Relaxed structures: Pm-3m Pd3Sn(111) on P-421m BaS3(001)

5 cells of Pd3Sn(111) on 3 of BaS3(001), with [1-21] along [110]; the film is strained by +3.2% and −0.7% in the plane and −0.9% along its normal. The learned potential PET-MAD placed the film on the substrate, for up to three pairs of terminations. DFT then relaxed up to 6 Å on each side of the interface, with the rest of the substrate held and the rest of the film rigid, and the same atoms of each slab alone.

The interface (30 Ba, 75 Pd, 90 S and 25 Sn atoms), relaxed in r2SCAN+rVV10:
220
Lattice="6.8689 6.8689 0 -13.7377 6.8689 0 0 0 44.8" pbc="T T F"
S -1.218 2.229 6.687
S -5.669 4.654 6.7
S 1.2 4.654 6.7
S -8.087 9.098 6.687
S -1.218 9.098 6.687
S -5.669 11.523 6.7
S -0.012 3.438 7.864
S -6.881 10.306 7.864
S -0.012 10.306 7.864
Ba -0.005 0.014 8.554
Ba -3.437 3.442 8.552
Ba 3.431 3.442 8.552
Ba -6.874 6.883 8.554
Ba -0.005 6.883 8.554
Ba -3.437 10.311 8.552
S -10.3 6.87 9.424
S -3.431 6.87 9.424
S 3.437 6.87 9.424
S -9.063 5.627 10.522
S -2.194 5.627 10.522
S 4.675 5.627 10.522
S -11.541 8.108 10.526
S -4.672 8.108 10.526
S 2.197 8.108 10.526
S -1.246 2.189 10.789
S -5.633 4.675 10.785
S 1.236 4.675 10.785
S -8.115 9.058 10.789
S -1.246 9.058 10.789
S -5.633 11.544 10.785
S -0.002 3.432 11.903
S -6.871 10.301 11.903
S -0.002 10.301 11.903
Ba 0 0 12.764
Ba -3.434 3.434 12.764
Ba 3.434 3.434 12.764
Ba -6.869 6.869 12.764
Ba 0 6.869 12.764
Ba -3.434 10.303 12.764
S -10.303 6.869 13.627
S -3.434 6.869 13.627
S 3.434 6.869 13.627
S -9.072 5.638 14.75
S -2.204 5.638 14.75
S 4.665 5.638 14.75
S -11.534 8.1 14.75
S -4.665 8.1 14.75
S 2.204 8.1 14.75
S -1.231 2.204 14.941
S -5.638 4.665 14.941
S 1.231 4.665 14.941
S -8.1 9.072 14.941
S -1.231 9.073 14.941
S -5.638 11.534 14.941
S -6.869 3.434 16.064
S 0 3.434 16.064
S -6.869 10.303 16.064
Ba 0 0 16.927
Ba -3.434 3.434 16.927
Ba 3.434 3.434 16.927
Ba -6.869 6.869 16.927
Ba 0 6.869 16.927
Ba -3.434 10.303 16.927
S -10.303 6.869 17.791
S -3.434 6.869 17.791
S 3.434 6.869 17.791
S -9.072 5.638 18.914
S -2.204 5.638 18.914
S 4.665 5.638 18.914
S -11.534 8.1 18.914
S -4.665 8.1 18.914
S 2.204 8.1 18.914
S -1.231 2.204 19.105
S -5.638 4.665 19.105
S 1.231 4.665 19.105
S -8.1 9.072 19.105
S -1.231 9.073 19.105
S -5.638 11.534 19.105
S -6.869 3.434 20.227
S 0 3.434 20.227
S -6.869 10.303 20.227
Ba 0 0 21.091
Ba -3.434 3.434 21.091
Ba 3.434 3.434 21.091
Ba -6.869 6.869 21.091
Ba 0 6.869 21.091
Ba -3.434 10.303 21.091
S -10.292 6.858 21.945
S -3.442 6.874 21.946
S 3.453 6.859 21.964
S -9.034 5.617 23.027
S -2.206 5.648 23.085
S 4.677 5.623 23.089
S -11.507 8.09 23.107
S -4.672 8.118 23.06
S 2.224 8.102 23.096
S 1.267 4.666 23.222
S -8.154 9.068 23.235
S -5.611 11.537 23.209
S -1.263 2.205 23.318
S -5.654 4.677 23.292
S -1.224 9.023 23.357
S -6.885 10.307 24.305
S -6.843 3.426 24.434
S 0.053 3.438 24.366
Ba -13.652 6.843 25.221
Ba 0.072 6.797 25.229
Ba -3.45 10.355 25.21
Ba -3.425 3.497 25.264
Ba -6.897 7.003 25.322
Ba -10.31 10.198 25.452
S -9.956 6.73 26.343
S 2.88 6.163 26.496
S -4.205 6.322 26.472
S -8.639 5.172 27.099
S -2.292 5.786 27.085
S 2.249 8.068 27.07
S 1.13 1.967 27.196
S -5.529 9.456 27.286
S -7.803 11.759 27.322
Pd -0.567 2.379 28.895
Pd -4.726 6.414 28.949
Pd -6.009 11.253 28.874
Pd -3.301 1.659 28.997
Pd -2.637 4.386 28.997
Pd 2.859 5.705 28.962
Pd -12.265 7.128 29.011
Pd -1.897 7.131 28.994
Sn -9.545 7.833 29.043
Pd 0.816 7.821 28.964
Pd -6.839 8.398 28.992
Pd -1.21 9.854 29.012
Pd -8.877 10.467 29.015
Pd -3.273 11.869 29.011
Pd 2.183 2.987 29.075
Sn -5.403 3.729 29.149
Pd -7.417 5.705 29.054
Sn 5.584 6.617 29.102
Sn -3.827 9.11 29.099
Sn 0.193 5.033 29.169
Pd 4.48 5.308 31.246
Pd -5.125 8.018 31.247
Sn -7.191 10.082 31.23
Pd -4.48 10.755 31.235
Pd -6.52 12.78 31.24
Pd -1.722 1.23 31.307
Sn 1.037 1.819 31.279
Pd -3.755 3.243 31.293
Pd -1.028 3.913 31.293
Sn -8.595 4.596 31.295
Pd 1.771 4.593 31.321
Pd -5.833 5.308 31.304
Sn -3.094 5.97 31.274
Pd -10.643 6.638 31.281
Pd -0.303 6.664 31.292
Pd -7.88 7.347 31.298
Sn 2.425 7.326 31.267
Pd -2.333 8.675 31.325
Pd -9.932 9.425 31.324
Pd 0.373 9.382 31.307
Pd -0.116 0.686 33.559
Sn -2.177 2.747 33.559
Pd 0.571 3.434 33.559
Pd -6.985 4.121 33.559
Sn 3.318 4.121 33.559
Pd -4.237 4.808 33.559
Pd -1.49 5.495 33.559
Pd -9.046 6.182 33.559
Pd 1.258 6.182 33.559
Sn -6.298 6.869 33.559
Pd 4.005 6.869 33.559
Pd -3.551 7.555 33.559
Pd -11.106 8.242 33.559
Sn -0.803 8.242 33.559
Pd -8.359 8.929 33.559
Pd 1.945 8.929 33.559
Pd -5.611 9.616 33.559
Pd -2.864 10.303 33.559
Pd -7.672 11.677 33.559
Sn -4.924 12.364 33.559
Pd -0.589 2.264 35.813
Pd 2.145 2.954 35.818
Sn -5.401 3.641 35.838
Pd -2.66 4.34 35.817
Sn 0.094 5.014 35.838
Pd -7.471 5.701 35.818
Pd 2.835 5.713 35.817
Pd -4.711 6.386 35.813
Sn 5.589 6.388 35.838
Pd -12.276 7.087 35.817
Pd -1.976 7.075 35.818
Sn -9.522 7.762 35.838
Pd 0.785 7.759 35.813
Pd 3.519 8.449 35.818
Pd -6.781 8.461 35.817
Sn -4.027 9.136 35.838
Pd -1.286 9.835 35.817
Pd -8.832 10.507 35.813
Pd -6.098 11.196 35.818
Pd -3.337 11.881 35.813
Pd -1.756 1.097 38.043
Pd -3.823 3.171 38.047
Pd -1.069 3.856 38.041
Pd 1.672 4.545 38.047
Pd -5.878 5.218 38.043
Pd 4.426 5.229 38.041
Pd -10.685 6.603 38.041
Pd -0.383 6.592 38.043
Pd -7.944 7.293 38.047
Pd -5.19 7.977 38.041
Pd -2.449 8.666 38.047
Pd -9.999 9.339 38.043
Pd 0.305 9.351 38.041
Pd -4.504 10.713 38.043
Pd -6.57 12.788 38.047
Sn 0.988 1.798 38.123
Sn -8.628 4.546 38.123
Sn -3.133 5.92 38.123
Sn 2.362 7.293 38.123
Sn -7.254 10.041 38.123

The strained slab of Pm-3m Pd3Sn(111) alone (75 Pd and 25 Sn atoms), relaxed in r2SCAN+rVV10:
100
Lattice="6.8689 6.8689 0 -13.7377 6.8689 0 0 0 22.4" pbc="T T F"
Pd -3.264 1.635 6.717
Pd -0.525 2.33 6.711
Pd 2.233 3.007 6.717
Sn -5.343 3.697 6.685
Pd -2.599 4.378 6.707
Pd -10.138 5.079 6.713
Sn 0.152 5.071 6.685
Pd -7.381 5.752 6.717
Pd 2.899 5.751 6.707
Sn 5.647 6.445 6.685
Pd -4.644 6.453 6.712
Pd -12.216 7.124 6.706
Pd -1.889 7.128 6.717
Sn -9.465 7.819 6.685
Pd 0.85 7.822 6.712
Pd -6.722 8.496 6.706
Sn -3.97 9.194 6.684
Pd -1.225 9.87 6.706
Pd -8.765 10.573 6.712
Pd -6.007 11.247 6.717
Pd -1.686 1.156 8.948
Sn 1.055 1.837 8.921
Pd -3.758 3.212 8.944
Pd -1.011 3.907 8.944
Sn -8.56 4.584 8.922
Pd 1.736 4.587 8.942
Pd -5.806 5.279 8.95
Pd 4.483 5.28 8.945
Sn -3.066 5.959 8.922
Pd -10.629 6.655 8.944
Pd -7.881 7.332 8.942
Sn 2.429 7.332 8.922
Pd -5.134 8.03 8.944
Pd -2.385 8.708 8.943
Pd -9.928 9.4 8.949
Pd 0.363 9.402 8.943
Sn -7.187 10.079 8.921
Pd -6.507 12.828 8.942
Pd -0.313 6.653 8.95
Pd -4.432 10.774 8.95
Pd -0.11 0.678 11.201
Sn -2.171 2.739 11.201
Pd 0.577 3.425 11.201
Pd -6.979 4.112 11.201
Sn 3.324 4.112 11.201
Pd -4.232 4.799 11.201
Pd -1.484 5.486 11.201
Pd -9.04 6.173 11.201
Pd 1.264 6.173 11.201
Sn -6.292 6.86 11.201
Pd 4.011 6.86 11.201
Pd -3.545 7.547 11.201
Pd -11.1 8.234 11.201
Sn -0.797 8.234 11.201
Pd -8.353 8.921 11.201
Pd 1.95 8.921 11.201
Pd -5.605 9.607 11.201
Pd -2.858 10.294 11.201
Pd -7.666 11.668 11.201
Sn -4.918 12.355 11.201
Pd -0.583 2.255 13.456
Pd 2.151 2.945 13.461
Sn -5.395 3.632 13.481
Pd -2.654 4.331 13.46
Sn 0.1 5.006 13.481
Pd -7.466 5.692 13.461
Pd 2.841 5.705 13.46
Pd -4.705 6.377 13.456
Sn 5.595 6.38 13.481
Pd -12.27 7.078 13.46
Pd -1.97 7.066 13.461
Sn -9.516 7.753 13.481
Pd 0.79 7.751 13.456
Pd 3.525 8.44 13.461
Pd -6.775 8.452 13.46
Sn -4.021 9.127 13.481
Pd -1.28 9.826 13.46
Pd -8.826 10.498 13.456
Pd -6.092 11.188 13.461
Pd -3.331 11.872 13.456
Pd -1.751 1.088 15.686
Pd -3.817 3.163 15.69
Pd -1.063 3.847 15.684
Pd 1.678 4.536 15.69
Pd -5.872 5.209 15.686
Pd 4.432 5.221 15.684
Pd -10.679 6.594 15.684
Pd -0.377 6.583 15.686
Pd -7.938 7.284 15.69
Pd -5.184 7.968 15.684
Pd -2.443 8.658 15.69
Pd -9.993 9.33 15.686
Pd 0.311 9.342 15.684
Pd -4.498 10.704 15.686
Pd -6.565 12.779 15.69
Sn 0.994 1.79 15.766
Sn -8.622 4.537 15.766
Sn -3.127 5.911 15.766
Sn 2.368 7.285 15.766
Sn -7.248 10.032 15.766
